Relaxed structures from a DFT study of a free-standing (110) film of 4 cation layers cut from rutile (P42/mnm) TiO2; 2×1 cell, with 2 × (O added as a peroxide) on each face per 38 Å² cell

They can include metastable forms, forms that only their symmetry keeps from distorting, and reference structures, such as a clean host or a free molecule. Many lattices were held, and may come from another functional. Learned potentials proposed many of the starting structures, and made any amorphous part.

A film (36 O and 16 Ti atoms), relaxed in r2SCAN+rVV10:
52
Lattice="5.9013 0 0 0 6.4826 0 0 0 26.6" pbc="T T F"
O 3.091 3.27 7.02
O 2.503 4.58 6.985
O 1.45 0.45 7.243
O 0.068 3.149 7.189
O 4.348 1.085 8.168
Ti 1.525 3.4 8.222
Ti 4.606 2.985 8.383
O 1.587 1.243 8.457
O 4.525 5.106 8.45
Ti 2.92 6.138 8.457
Ti 5.857 6.409 8.63
O 1.311 5.138 8.969
O 2.998 3.152 9.643
O 0.01 3.03 9.697
O 5.851 0.164 10.439
O 2.985 6.441 10.385
Ti 2.961 3.211 11.488
Ti 0.008 3.202 11.64
O 1.459 4.491 11.631
O 4.46 4.495 11.619
O 1.51 1.956 11.709
O 4.403 1.965 11.739
Ti 1.504 6.452 11.742
Ti 4.4 6.457 11.756
O 2.934 6.429 12.941
O 0.011 6.447 12.951
O 5.898 3.273 13.649
O 2.975 3.291 13.659
Ti 1.512 3.266 14.848
O 1.506 1.273 14.862
O 4.399 1.281 14.89
Ti 4.409 3.27 14.854
Ti 0 0.039 14.96
O 1.449 5.226 14.982
O 4.449 5.229 14.968
Ti 2.948 0.026 15.112
O 0.057 3.074 16.161
O 2.923 3.279 16.215
O 5.898 0.207 16.904
O 2.91 0.085 16.957
O 4.597 4.582 17.631
Ti 0.05 3.311 17.97
O 4.321 1.994 18.144
Ti 2.988 3.582 18.143
O 1.383 4.614 18.15
Ti 1.302 0.252 18.217
O 1.559 2.152 18.432
Ti 4.383 6.32 18.378
O 5.84 0.088 19.412
O 4.457 2.787 19.357
O 3.405 5.14 19.615
O 2.816 6.449 19.58

A film (36 O and 16 Ti atoms), relaxed in r2SCAN+rVV10:
52
Lattice="5.9013 0 0 0 6.4826 0 0 0 26.6" pbc="T T F"
O 0.446 1.899 6.987
O 5.758 3.208 7.013
O 2.879 3.329 7.186
O 1.492 6.017 7.249
Ti 1.421 3.074 8.221
O 4.499 5.384 8.169
O 4.317 1.364 8.436
Ti 4.25 3.488 8.37
Ti 0.023 0.334 8.477
O 1.356 5.226 8.464
Ti 2.985 0.064 8.616
O 1.643 1.335 8.963
O 5.849 3.304 9.642
O 2.94 3.436 9.693
O 5.857 0.045 10.38
O 2.996 6.315 10.436
Ti 5.888 3.254 11.497
O 1.497 1.979 11.645
O 4.391 1.976 11.637
Ti 2.939 3.269 11.608
Ti 4.45 0.007 11.744
O 1.441 4.515 11.691
O 4.451 4.506 11.718
Ti 1.497 0.01 11.767
O 2.941 6.48 12.942
O 0.015 0.017 12.951
O 2.966 3.259 13.649
O 5.891 3.239 13.659
Ti 4.444 3.255 14.836
O 1.501 1.266 14.882
O 4.392 1.274 14.909
Ti 1.497 3.252 14.853
Ti 5.89 0.032 14.992
O 1.44 5.218 14.963
O 4.448 5.221 14.956
Ti 2.937 0.013 15.103
O 0.046 3.074 16.164
O 2.908 3.287 16.219
O 5.891 0.195 16.907
O 2.899 0.063 16.959
O 4.595 4.577 17.637
Ti 0.036 3.306 17.984
O 4.308 1.985 18.136
Ti 2.975 3.576 18.123
Ti 1.301 0.248 18.23
O 1.368 4.606 18.164
O 1.549 2.143 18.431
Ti 4.373 6.316 18.38
O 5.831 0.088 19.414
O 4.445 2.776 19.351
O 3.398 5.141 19.613
O 2.809 6.45 19.587
